Relaxed crystal structures

W2ReSi (P42/mmc), relaxed in r2SCAN:
{"group": "P4_2/mmc", "cell": {"a": 4.887, "c": 4.886}, "sites": [["W", "4k", 0.2498, 0.5, 0.5], ["Re", "2e", 0, 0, 0.25], ["Si", "2c", 0, 0.5, 0]]}

WFeSi (F-43m), relaxed in PBEsol:
{"group": "F-43m", "cell": {"a": 5.497}, "sites": [["W", "4a", 0, 0, 0], ["Fe", "4c", 0.25, 0.25, 0.25], ["Si", "4b", 0.5, 0.5, 0.5]]}

W4Fe4Si3As (P-43m), relaxed in r2SCAN:
{"group": "P-43m", "cell": {"a": 5.53}, "sites": [["As", "1a", 0, 0, 0], ["Si", "3c", 0, 0.5, 0.5], ["W", "1b", 0.5, 0.5, 0.5], ["W", "3d", 0.5, 0, 0], ["Fe", "4e", 0.2496, 0.2496, 0.2496]]}

W4CrSi3 (I4/mcm), relaxed in r2SCAN:
{"group": "I4/mcm", "cell": {"a": 9.615, "c": 4.791}, "sites": [["Cr", "4b", 0, 0.5, 0.25], ["W", "16k", 0.0787, 0.2254, 0], ["Si", "4a", 0, 0, 0.25], ["Si", "8h", 0.1617, 0.6617, 0]]}

Pa2W3Si4 (P21/c), relaxed in r2SCAN:
{"group": "P2_1/c", "cell": {"a": 6.896, "b": 6.917, "c": 6.777, "beta": 109.87}, "sites": [["Pa", "4e", 0.1906, 0.1662, 0.0588], ["W", "2d", 0.5, 0, 0.5], ["W", "4e", 0.2417, 0.6622, 0.2553], ["Si", "4e", 0.0904, 0.9543, 0.3713], ["Si", "4e", 0.5066, 0.3667, 0.3674]]}

Mg2W3Si4 (P21/c), relaxed in r2SCAN:
{"group": "P2_1/c", "cell": {"a": 6.774, "b": 6.666, "c": 6.553, "beta": 110.98}, "sites": [["Mg", "4e", 0.178, 0.1493, 0.0411], ["W", "2d", 0.5, 0, 0.5], ["W", "4e", 0.2514, 0.6856, 0.2485], ["Si", "4e", 0.0845, 0.9761, 0.3662], ["Si", "4e", 0.4769, 0.3671, 0.3619]]}

Ca2W3Si4 (P21/c), relaxed in r2SCAN:
{"group": "P2_1/c", "cell": {"a": 6.849, "b": 6.848, "c": 6.774, "beta": 109.35}, "sites": [["Ca", "4e", 0.1808, 0.1629, 0.0584], ["W", "2d", 0.5, 0, 0.5], ["W", "4e", 0.2612, 0.673, 0.25], ["Si", "4e", 0.0903, 0.9582, 0.3734], ["Si", "4e", 0.4926, 0.3698, 0.3697]]}

ScMg3W6Si8 (P1), relaxed in r2SCAN:
{"group": "P1", "cell": {"a": 6.725, "b": 6.696, "c": 6.543, "alpha": 90.21, "beta": 109.95, "gamma": 89.7}, "sites": [["Sc", "1a", 0.1906, 0.1664, 0.0627], ["Mg", "1a", 0.8254, 0.6582, 0.4575], ["Mg", "1a", 0.8262, 0.847, 0.9591], ["Mg", "1a", 0.1782, 0.3449, 0.5414], ["W", "1a", 0.5035, 0.0003, 0.5034], ["W", "1a", 0.5007, 0.4974, -0.0007], ["W", "1a", 0.2482, 0.6735, 0.2457], ["W", "1a", 0.7482, 0.1784, 0.2493], ["W", "1a", 0.7485, 0.3183, 0.7517], ["W", "1a", 0.251, 0.8193, 0.7494], ["Si", "1a", 0.0889, 0.9701, 0.3683], ["Si", "1a", 0.9134, 0.4723, 0.1339], ["Si", "1a", 0.9187, 0.0281, 0.638], ["Si", "1a", 0.0842, 0.5283, 0.8617], ["Si", "1a", 0.4891, 0.3716, 0.3704], ["Si", "1a", 0.519, 0.8654, 0.1372], ["Si", "1a", 0.5213, 0.6351, 0.6356], ["Si", "1a", 0.4805, 0.1302, 0.862]]}

Li3Sc5W12Si16 (P1), relaxed in PBEsol:
{"group": "P1", "cell": {"a": 6.647, "b": 9.318, "c": 9.313, "alpha": 91.26, "beta": 103.44, "gamma": 103.64}, "sites": [["Sc", "1a", 0.188, 0.113, 0.947], ["Sc", "1a", 0.1871, 0.6134, 0.4477], ["Sc", "1a", 0.814, 0.5506, 0.8888], ["Sc", "1a", 0.8158, 0.0537, 0.3851], ["Sc", "1a", 0.1884, 0.9461, 0.6155], ["Li", "1a", 0.8316, 0.9044, 0.0657], ["Li", "1a", 0.8267, 0.4043, 0.559], ["Li", "1a", 0.1736, 0.4406, 0.0972], ["W", "1a", 0.5036, 0.2505, 0.2528], ["W", "1a", 0.5003, 0.749, 0.7498], ["W", "1a", 0.4985, 0.2481, 0.7524], ["W", "1a", 0.5, 0.7487, 0.2504], ["W", "1a", 0.2564, 0.4606, 0.7851], ["W", "1a", 0.2546, 0.9639, 0.2894], ["W", "1a", 0.7479, 0.2161, 0.0396], ["W", "1a", 0.7499, 0.7152, 0.5399], ["W", "1a", 0.7474, 0.537, 0.2166], ["W", "1a", 0.7489, 0.0351, 0.7138], ["W", "1a", 0.2535, 0.7853, 0.962], ["W", "1a", 0.2556, 0.2835, 0.4623], ["Si", "1a", 0.0807, 0.6613, 0.6993], ["Si", "1a", 0.0855, 0.1703, 0.1963], ["Si", "1a", 0.9155, 0.3025, 0.8315], ["Si", "1a", 0.9167, 0.8041, 0.3314], ["Si", "1a", 0.9201, 0.3387, 0.3097], ["Si", "1a", 0.9155, 0.8353, 0.8122], ["Si", "1a", 0.0846, 0.6926, 0.1632], ["Si", "1a", 0.0786, 0.1985, 0.661], ["Si", "1a", 0.4807, 0.371, 1.0029], ["Si", "1a", 0.4886, 0.8703, 0.4982], ["Si", "1a", 0.5207, 0.4972, 0.6288], ["Si", "1a", 0.5192, -0.0013, 0.1321], ["Si", "1a", 0.5243, 0.6388, 0.0031], ["Si", "1a", 0.5287, 0.1395, 0.5045], ["Si", "1a", 0.478, 0.498, 0.3624], ["Si", "1a", 0.494, 0.998, 0.8724]]}

ScMg3W6Si8 (P1), relaxed in PBEsol:
{"group": "P1", "cell": {"a": 6.712, "b": 6.676, "c": 6.522, "alpha": 90.22, "beta": 110.09, "gamma": 89.72}, "sites": [["Sc", "1a", 0.1901, 0.1657, 0.0624], ["Mg", "1a", 0.8264, 0.6573, 0.4577], ["Mg", "1a", 0.8275, 0.8487, 0.9597], ["Mg", "1a", 0.1777, 0.3465, 0.5407], ["W", "1a", 0.5035, 0.0003, 0.5037], ["W", "1a", 0.5004, 0.4973, 0.9991], ["W", "1a", 0.2486, 0.674, 0.2453], ["W", "1a", 0.7482, 0.1785, 0.2497], ["W", "1a", 0.7478, 0.3171, 0.752], ["W", "1a", 0.2511, 0.8183, 0.7493], ["Si", "1a", 0.0894, 0.9709, 0.3679], ["Si", "1a", 0.9132, 0.4726, 0.1339], ["Si", "1a", 0.9197, 0.0281, 0.6389], ["Si", "1a", 0.084, 0.5269, 0.8613], ["Si", "1a", 0.488, 0.371, 0.3692], ["Si", "1a", 0.5201, 0.8649, 0.1382], ["Si", "1a", 0.5232, 0.6356, 0.637], ["Si", "1a", 0.4781, 0.1309, 0.861]]}

Li3Sc5W12Si16 (P1), relaxed in PBEsol:
{"group": "P1", "cell": {"a": 6.457, "b": 12.586, "c": 6.688, "alpha": 90.02, "beta": 89.85, "gamma": 90.23}, "sites": [["Sc", "1a", 0, 0.093, 0.166], ["Sc", "1a", 0.5035, 0.9104, 0.666], ["Sc", "1a", 0.0046, 0.5885, 0.82], ["Sc", "1a", 0.5019, 0.4107, 0.3196], ["Sc", "1a", 0.0048, 0.9085, 0.8191], ["Li", "1a", 0.4733, 0.0887, 0.3211], ["Li", "1a", -0.0246, 0.415, 0.1634], ["Li", "1a", 0.5255, 0.581, 0.6617], ["W", "1a", 0.1633, 0.1251, 0.6616], ["W", "1a", 0.3324, 0.8742, 0.1548], ["W", "1a", 0.8355, 0.6248, 0.3246], ["W", "1a", 0.6673, 0.3745, 0.8232], ["W", "1a", 0.8346, 0.8733, 0.3304], ["W", "1a", 0.6726, 0.1266, 0.8285], ["W", "1a", 0.1727, 0.3729, 0.6556], ["W", "1a", 0.3318, 0.6264, 0.1554], ["W", "1a", 0.3437, 0.2502, -0.0151], ["W", "1a", 0.1586, 0.7519, 0.4875], ["W", "1a", 0.662, 0.7517, -0.0013], ["W", "1a", 0.845, 0.2488, 0.5007], ["Si", "1a", 0.3352, 0.0436, 0.9592], ["Si", "1a", 0.1702, 0.9601, 0.4514], ["Si", "1a", 0.6652, 0.5426, 0.0239], ["Si", "1a", 0.8392, 0.4568, 0.525], ["Si", "1a", 0.6697, 0.9598, 0.0377], ["Si", "1a", 0.8219, 0.0436, 0.5249], ["Si", "1a", 0.3251, 0.4567, 0.9565], ["Si", "1a", 0.1785, 0.5433, 0.4557], ["Si", "1a", 0.2022, 0.2538, 0.3398], ["Si", "1a", 0.3085, 0.7438, 0.8379], ["Si", "1a", 0.7929, 0.745, 0.639], ["Si", "1a", 0.7001, 0.2482, 0.145], ["Si", "1a", 0.9697, 0.2552, 0.8874], ["Si", "1a", 0.5312, 0.7474, 0.3816], ["Si", "1a", 0.0346, 0.7499, 0.1036], ["Si", "1a", 0.4698, 0.2461, 0.5996]]}

Sc3TiW6Si8 (P21), relaxed in PBEsol:
{"group": "P2_1", "cell": {"a": 6.48, "b": 12.518, "c": 6.692, "beta": 89.94}, "sites": [["Ti", "2a", -0.0091, 0.0926, 0.171], ["Sc", "2a", 0.5045, 0.9094, 0.6706], ["Sc", "2a", 0.0038, 0.9115, 0.8322], ["Sc", "2a", 0.4943, 0.0915, 0.3302], ["W", "2a", 0.1711, 0.1248, 0.6638], ["W", "2a", 0.3288, 0.8755, 0.1628], ["W", "2a", 0.8325, 0.8762, 0.3347], ["W", "2a", 0.6706, 0.1242, 0.8381], ["W", "2a", 0.3382, 0.25, 1.0033], ["W", "2a", 0.8373, 0.2494, 0.4971], ["Si", "2a", 0.3266, 0.0447, 0.9655], ["Si", "2a", 0.1671, 0.9579, 0.4591], ["Si", "2a", 0.6676, 0.9576, 0.04], ["Si", "2a", 0.8341, 0.0441, 0.5358], ["Si", "2a", 0.1982, 0.2491, 0.353], ["Si", "2a", 0.7038, 0.2498, 0.1462], ["Si", "2a", 0.9688, 0.2485, 0.8854], ["Si", "2a", 0.4678, 0.2508, 0.6175]]}

Ca3YW6Si8 (P1), relaxed in r2SCAN:
{"group": "P1", "cell": {"a": 6.833, "b": 6.864, "c": 6.764, "alpha": 89.91, "beta": 109.21, "gamma": 89.89}, "sites": [["Y", "1a", 0.188, 0.1674, 0.062], ["Ca", "1a", 0.8187, 0.6648, 0.4417], ["Ca", "1a", 0.8168, 0.8344, 0.9401], ["Ca", "1a", 0.1815, 0.3362, 0.5585], ["W", "1a", 0.5, 0.0007, 0.5001], ["W", "1a", 0.4993, 0.4982, 0.0003], ["W", "1a", 0.2583, 0.6695, 0.2479], ["W", "1a", 0.7407, 0.1701, 0.2497], ["W", "1a", 0.742, 0.3291, 0.7527], ["W", "1a", 0.2591, 0.8325, 0.75], ["Si", "1a", 0.0901, 0.958, 0.3714], ["Si", "1a", 0.9099, 0.459, 0.1286], ["Si", "1a", 0.9094, 0.0416, 0.6284], ["Si", "1a", 0.0904, 0.5439, 0.8714], ["Si", "1a", 0.4979, 0.3712, 0.3735], ["Si", "1a", 0.5072, 0.8683, 0.1305], ["Si", "1a", 0.5041, 0.6312, 0.6289], ["Si", "1a", 0.4961, 0.1293, 0.8687]]}
